Relaxed surfaces of SbSn3As2 (I4/mmm)

Miller indices refer to the conventional cell with roughly a = 4.1 Å, c = 17.5 Å. A slab's termination, or an adsorbate's site, needn't be the most stable one. Unless it was free, the lattice is the bulk crystal's, which may come from another functional.

A (110) slab (10 As, 5 Sb and 15 Sn atoms), relaxed in r2SCAN+rVV10:
30
Lattice="5.8756 0 0 -2.9378 8.7742 0 0 0 26.0313" pbc="T T F"
Sb 0 0 6.874
Sn 2.938 0 7.131
As 2.938 2.928 7.325
As 0 5.846 7.325
Sn 0.002 3.025 7.356
Sn 2.936 5.75 7.356
Sn 0 0 9.905
Sb 2.938 0 10.034
As 0.003 2.918 10.103
Sn 2.939 3.024 10.087
Sn -0.001 5.75 10.087
As 2.935 5.856 10.103
Sb 0 0 13.016
Sn 2.938 0 13.016
As 2.937 2.936 13.016
Sn 0 3.005 13.016
As 0.001 5.838 13.016
Sn 2.937 5.77 13.016
As 0.003 2.918 15.928
Sn 2.939 3.024 15.945
Sn -0.001 5.75 15.945
As 2.935 5.856 15.928
Sb 2.938 0 15.998
Sn 0 0 16.127
As 2.938 2.928 18.706
Sn 0.002 3.025 18.675
Sn 2.936 5.75 18.675
As 0 5.846 18.706
Sn 2.938 0 18.9
Sb 0 0 19.157

A (001) slab (4 As, 2 Sb and 6 Sn atoms), relaxed in r2SCAN+rVV10 with the first 4 atoms held:
12
Lattice="4.1547 0 0 0 4.1547 0 0 0 28.8953" pbc="T T F"
Sb 0 0 12.981
Sn 2.077 2.077 12.981
As 2.077 2.077 15.914
Sn 0 0 16.02
As 0 0 7.123
Sn 2.077 2.077 7.315
Sn 0 0 9.872
As 2.077 2.077 10.043
As 0 0 18.814
Sn 2.077 2.077 18.839
Sn 0 0 21.529
Sb 2.077 2.077 21.947

A (310) slab (16 As, 8 Sb and 24 Sn atoms), relaxed in r2SCAN+rVV10:
48
Lattice="10.9608 0 0 3.0867 10.5172 0 0 0 23.4768" pbc="T T F"
Sb 10.752 0.278 6.673
Sn 7.037 5.241 6.961
As 4.426 3.697 7.139
As 9.254 7.312 7.139
Sn 2.248 2.039 7.404
Sn 11.458 8.935 7.404
Sb 5.426 7.393 8.243
As 6.942 0.473 8.535
As 11.639 3.989 8.535
Sn 9.445 2.024 8.613
Sn 3.079 5.505 8.702
Sn 7.898 9.114 8.702
Sn 3.756 9.624 9.225
Sn 5.243 2.583 9.471
Sn 10.093 6.214 9.471
Sb 7.772 4.259 9.65
As 3.03 0.777 9.691
As 12.448 7.829 9.691
Sn 1.55 2.948 10.942
Sn 10.782 9.86 10.942
Sn 6.175 6.392 10.963
As 3.891 4.539 11.101
As 8.596 8.062 11.101
Sb 10.256 0.942 11.195
Sb 4.579 8.524 12.282
As 6.239 1.404 12.376
As 10.944 4.926 12.376
Sn 8.66 3.073 12.514
Sn 2.324 6.518 12.535
Sn 7.139 10.123 12.535
As 2.387 1.636 13.786
Sb 7.063 5.206 13.827
As 11.805 8.688 13.786
Sn 4.742 3.252 14.006
Sn 9.592 6.883 14.006
Sn 3.205 10.359 14.252
Sn 6.937 0.352 14.775
Sn 11.756 3.96 14.775
As 3.196 5.476 14.942
Sn 5.39 7.441 14.864
As 7.893 8.992 14.942
Sb 9.409 2.073 15.234
Sn 3.377 0.531 16.073
Sn 12.587 7.427 16.073
As 5.581 2.154 16.337
As 10.409 5.769 16.337
Sn 7.798 4.225 16.516
Sb 4.083 9.187 16.804

A (112) slab (20 As, 10 Sb and 30 Sn atoms), relaxed in r2SCAN+rVV10:
60
Lattice="5.8756 0 0 0 18.5059 0 0 0 28.209" pbc="T T F"
Sb 0 18.451 6.855
Sn 2.938 0.311 7.277
Sn 0 2.617 8.222
As 2.938 2.813 8.271
As 2.938 11.853 8.287
Sn 0 11.952 8.339
As 0 14.636 9.039
As 0 5.457 9.111
Sn 2.938 14.431 9.131
Sn 2.938 5.466 9.223
Sb 2.938 8.506 9.515
Sn 0 17.377 9.588
Sn 0 8.148 9.715
Sb 2.938 17.509 9.906
As 0 1.835 10.872
Sn 2.938 1.889 10.885
Sn 2.938 11.178 10.946
As 0 11.151 10.972
Sn 0 4.493 11.696
Sn 0 13.82 11.697
As 2.938 4.648 11.827
As 2.938 13.905 11.84
Sn 2.938 7.475 12.541
Sb 0 7.479 12.569
Sb 0 16.625 12.803
Sn 2.938 16.671 12.776
Sn 0 0.997 13.625
As 2.938 10.171 13.632
As 2.938 0.929 13.691
Sn 0 10.259 13.683
As 0 3.66 14.518
Sn 2.938 12.836 14.526
Sn 2.938 3.592 14.584
As 0 12.924 14.577
Sn 0 6.425 15.434
Sb 2.938 6.47 15.406
Sb 2.938 15.616 15.64
Sn 0 15.62 15.668
As 0 9.19 16.369
As 0 18.447 16.382
Sn 2.938 0.096 16.513
Sn 2.938 9.275 16.512
As 2.938 11.944 17.237
Sn 0 2.7 17.324
As 2.938 2.755 17.337
Sn 0 11.917 17.263
Sb 0 5.586 18.303
Sn 2.938 14.947 18.494
Sn 2.938 5.718 18.621
Sb 0 14.589 18.694
Sn 0 17.629 18.986
Sn 0 8.664 19.078
As 2.938 17.639 19.098
As 2.938 8.459 19.17
As 0 1.777 19.938
Sn 2.938 11.143 19.87
As 0 11.243 19.922
Sn 2.938 1.973 19.987
Sn 0 4.278 20.932
Sb 2.938 4.644 21.354
